Relaxed structures from a DFT study of interstitial F in amorphous In-Zn oxide (In:Zn = 1:1)

They can include metastable forms and reference structures, such as a clean host or a free molecule. Learned potentials proposed many of the starting structures, and made any amorphous part.

A periodic cell (FIn36O90Zn36, charge -1), relaxed in r2SCAN:
163
Lattice="12.8171 0 0 0 12.8171 0 0 0 12.8171" pbc="T T T"
O 6.635 0.494 0.068
O 12.74 1.139 0.07
In 1.883 2.14 0.173
O 1.302 5.949 0.204
Zn 6.844 7.281 0.246
O 11.185 6.13 0.302
O 12.684 8.901 0.359
O 4.487 10.394 0.53
O 3.974 2.557 0.552
In 7.975 2.09 0.71
O 9.746 3.285 0.713
O 7.371 9.104 0.828
Zn 11.353 10.126 0.89
O 1.028 11.347 0.941
In 5.546 4.4 0.997
In 6.342 11.368 1.038
O 7.303 5.583 1.077
Zn 0.042 7.088 1.086
In 3.092 11.891 1.231
Zn 9.55 12.285 1.245
O 2.66 7.983 1.314
Zn 2.558 4.877 1.39
In 9.622 5.139 1.542
Zn 1.334 9.453 1.589
O 1.153 3.574 1.675
O 11.295 11.877 1.914
In 0.254 0.207 2.123
O 2.282 0.884 2.084
O 6.345 2.721 2.126
F 5.509 7.226 2.079
In 4.241 8.925 2.175
O 8.14 11.358 2.179
O 4.921 12.52 2.298
In 4.376 1.794 2.448
O 9.101 7.035 2.517
O 4.1 4.641 2.594
In 8.366 9.187 2.618
O 10.521 9.361 2.62
O 8.712 1.385 2.808
O 2.72 10.318 2.799
O 0.21 7.808 2.915
Zn 7.356 6.076 3.032
O 11.263 5.104 3.162
O 5.819 9.801 3.195
In 0.066 3.693 3.397
O 8.448 4.443 3.396
In 11.041 7.397 3.374
O 12.213 1.63 3.495
Zn 7.494 2.753 3.702
Zn 8.143 12.582 3.735
In 11.287 10.94 3.811
Zn 10.31 1.531 3.943
Zn 5.115 11.471 3.978
Zn 1.673 7.522 4.119
O 0.4 11.783 4.081
O 4.164 2.071 4.406
In 4.14 5.631 4.38
O 3.713 7.758 4.47
O 1.956 5.614 4.596
O 6.237 6.464 4.553
Zn 5.941 8.396 4.573
Zn 2.03 10.713 4.568
O 9.976 12.416 4.595
O 8.101 8.965 4.663
In 9.85 4.916 4.883
O 6.754 12.101 4.922
Zn 0.125 0.597 5.168
Zn 3.408 0.608 5.29
O 10.457 6.876 5.278
O 3.706 11.55 5.333
O 10.154 2.876 5.407
O 6.984 2.134 5.526
O 0.082 3.63 5.461
O 1.433 9.041 5.54
O 11.128 9.909 5.585
Zn 7.31 10.451 5.746
O 1.73 1.11 5.947
Zn 5.152 2.748 5.886
O 4.885 4.631 6.21
O 5.652 9.447 6.207
In 9.478 8.481 6.277
O 8.359 4.854 6.428
In 1.195 5.044 6.486
In 3.284 8.217 6.539
Zn 6.95 0.321 6.603
In 6.69 5.995 6.583
In 10.246 11.96 6.673
O 11.821 0.567 6.797
In 8.481 2.828 6.836
In 12.643 9.39 6.919
In 11.743 2.741 6.988
O 8.781 10.468 7.025
Zn 4.651 11.083 7.079
O 4.328 1.512 7.245
O 8.825 0.641 7.272
O 7.857 7.626 7.431
O 2.307 6.561 7.464
O 5.005 6.973 7.461
In 2.275 1.686 7.811
O 11.011 8.222 7.755
O 3.405 9.814 7.806
O 12.365 4.904 7.872
Zn 6.033 8.653 7.886
O 6.244 11.827 7.857
O 2.292 3.843 7.975
In 3.981 5.16 8.148
O 11.611 11.03 8.173
O 10.114 3.013 8.264
O 0.278 2.081 8.588
O 7.24 2.469 8.625
O 0.839 8.761 8.603
Zn 7.822 10.967 8.708
Zn 5.349 1.909 8.807
In 11.822 6.729 8.947
O 1.987 12.7 8.963
In 12.611 12.768 8.984
In 9.129 1.379 9.3
Zn 10.769 9.624 9.281
Zn 1.921 7.196 9.404
In 2.13 10.281 9.411
In 8.261 7.371 9.511
O 4.881 3.74 9.573
In 0.699 3.888 9.597
O 6.879 5.771 9.615
O 6.189 8.613 9.75
O 8.861 9.531 9.706
O 10.002 6.072 9.815
Zn 10.198 4.175 9.859
O 8.379 12.378 10.029
O 3.548 6.147 10.061
O 11.028 0.643 10.249
O 0.53 5.962 10.196
Zn 5.377 6.849 10.248
In 7.047 3.829 10.281
O 5.146 0.874 10.443
O 3.82 10.948 10.357
Zn 3.392 12.806 10.444
O 11.465 8.294 10.562
O 0.407 11.068 10.566
O 8.99 2.926 10.772
O 11.818 3.753 11.028
Zn 3.628 4.248 11.017
O 2.153 8.525 10.951
Zn 6.709 12.63 10.964
O 1.988 3.247 11.154
Zn 9.96 12.186 11.246
Zn 0.258 9.107 11.278
In 5.008 9.661 11.321
Zn 10.367 7.062 11.651
O 8.448 7.49 11.672
O 6.704 10.84 11.714
In 8.376 9.585 11.794
Zn 12.677 5.19 12.02
Zn 0.762 12.236 12.028
In 10.957 2.167 12.131
O 5.119 7.699 12.064
O 2.598 0.235 12.185
Zn 5.209 1.734 12.183
O 6.525 3.26 12.212
In 3.017 7.085 12.268
O 9.978 10.722 12.461
O 9.495 0.74 12.665
O 3.943 5.196 12.693

A periodic cell (FIn36O90Zn36, charge -1), relaxed in HSE06:
163
Lattice="12.8171 0 0 0 12.8171 0 0 0 12.8171" pbc="T T T"
O 6.652 0.508 0.062
O 12.738 1.15 0.08
In 1.877 2.144 0.187
O 1.313 5.958 0.208
Zn 6.85 7.291 0.244
O 11.188 6.123 0.298
O 12.68 8.909 0.368
O 4.509 10.442 0.509
O 3.966 2.556 0.565
In 7.975 2.104 0.709
O 9.731 3.302 0.699
O 7.391 9.11 0.829
Zn 11.327 10.111 0.902
O 1.045 11.363 0.935
In 5.542 4.403 1.001
In 6.355 11.404 1.021
O 7.277 5.592 1.082
Zn 0.044 7.09 1.089
In 3.097 11.916 1.228
Zn 9.567 12.287 1.244
O 2.678 8.016 1.288
Zn 2.564 4.875 1.397
Zn 1.357 9.474 1.548
In 9.638 5.135 1.557
O 1.156 3.576 1.7
O 11.305 11.866 1.925
In 0.255 0.199 2.121
O 2.274 0.885 2.081
O 6.346 2.724 2.115
F 5.5 7.268 2.084
In 4.264 8.973 2.1
O 8.136 11.362 2.162
O 4.926 12.532 2.282
In 4.385 1.794 2.444
O 9.117 7.026 2.499
O 4.111 4.67 2.604
In 8.362 9.19 2.619
O 10.514 9.361 2.636
O 8.716 1.387 2.809
O 2.739 10.328 2.776
O 0.188 7.759 2.932
Zn 7.358 6.08 3.029
O 11.251 5.077 3.173
O 5.802 9.798 3.197
In 0.046 3.675 3.402
O 8.448 4.449 3.392
In 11.025 7.394 3.384
O 12.212 1.62 3.487
Zn 7.497 2.752 3.697
Zn 8.161 12.573 3.726
In 11.293 10.935 3.819
Zn 10.311 1.527 3.957
Zn 5.13 11.481 3.967
O 0.401 11.773 4.075
Zn 1.653 7.516 4.151
O 4.194 2.046 4.395
In 4.128 5.629 4.398
O 6.229 6.465 4.548
O 3.712 7.739 4.546
O 1.959 5.616 4.635
Zn 5.838 8.387 4.568
O 8.129 8.959 4.649
Zn 2.047 10.703 4.552
O 9.99 12.406 4.599
In 9.831 4.912 4.883
O 6.776 12.089 4.915
Zn 0.133 0.586 5.165
Zn 3.407 0.616 5.309
O 10.428 6.865 5.268
O 3.716 11.556 5.321
O 10.146 2.885 5.414
O 6.992 2.137 5.532
O 0.084 3.618 5.462
O 1.428 9.046 5.548
O 11.14 9.896 5.579
Zn 7.323 10.423 5.724
Zn 5.153 2.745 5.884
O 1.728 1.116 5.95
O 4.873 4.63 6.208
O 5.678 9.44 6.212
In 9.478 8.477 6.273
O 8.331 4.843 6.412
In 1.195 5.02 6.498
Zn 6.974 0.306 6.593
In 6.686 6.003 6.557
In 3.244 8.197 6.58
In 10.251 11.963 6.673
O 11.818 0.569 6.79
In 8.474 2.831 6.842
In 12.638 9.392 6.918
In 11.734 2.737 6.983
O 8.799 10.468 7.013
Zn 4.665 11.057 7.054
O 8.84 0.643 7.278
O 4.308 1.536 7.256
O 7.87 7.607 7.439
O 2.305 6.536 7.481
O 5.017 6.941 7.478
O 11.024 8.206 7.738
In 2.259 1.691 7.806
O 3.424 9.795 7.819
O 6.251 11.822 7.847
O 12.364 4.905 7.863
Zn 6.033 8.621 7.885
O 2.285 3.838 7.991
In 3.979 5.149 8.152
O 11.618 11.032 8.162
O 10.11 3.017 8.252
O 0.264 2.088 8.577
O 7.24 2.475 8.628
O 0.859 8.767 8.573
Zn 7.841 10.983 8.694
Zn 5.342 1.917 8.816
In 11.801 6.709 8.937
O 1.971 12.729 8.966
In 12.61 12.767 8.976
In 9.137 1.39 9.294
Zn 10.765 9.603 9.26
Zn 1.901 7.168 9.416
In 2.134 10.246 9.419
In 8.251 7.371 9.521
O 4.881 3.75 9.577
In 0.685 3.873 9.601
O 6.893 5.775 9.693
O 8.861 9.533 9.706
O 9.993 6.07 9.808
O 6.187 8.612 9.753
Zn 10.198 4.168 9.863
O 8.379 12.401 10.023
O 3.548 6.14 10.062
O 11.033 0.642 10.235
O 0.502 5.939 10.183
In 7.044 3.825 10.286
Zn 5.371 6.851 10.26
O 5.134 0.873 10.45
O 3.793 10.928 10.381
Zn 3.384 12.793 10.443
O 11.473 8.28 10.543
O 0.428 11.066 10.561
O 8.98 2.926 10.758
O 2.131 8.497 10.946
O 11.813 3.741 11.037
Zn 3.609 4.26 11.018
Zn 6.71 12.643 10.958
O 1.963 3.266 11.176
Zn 9.946 12.21 11.248
Zn 0.247 9.108 11.281
In 5.033 9.674 11.308
Zn 10.369 7.056 11.642
O 8.46 7.515 11.669
O 6.717 10.847 11.712
In 8.382 9.594 11.791
Zn 12.685 5.193 12.02
Zn 0.78 12.244 12.023
In 10.961 2.174 12.144
O 5.105 7.729 12.068
O 2.604 0.254 12.19
Zn 5.213 1.742 12.189
O 6.524 3.264 12.214
In 3.02 7.085 12.268
O 9.976 10.729 12.453
O 9.507 0.758 12.676
O 3.951 5.203 12.696
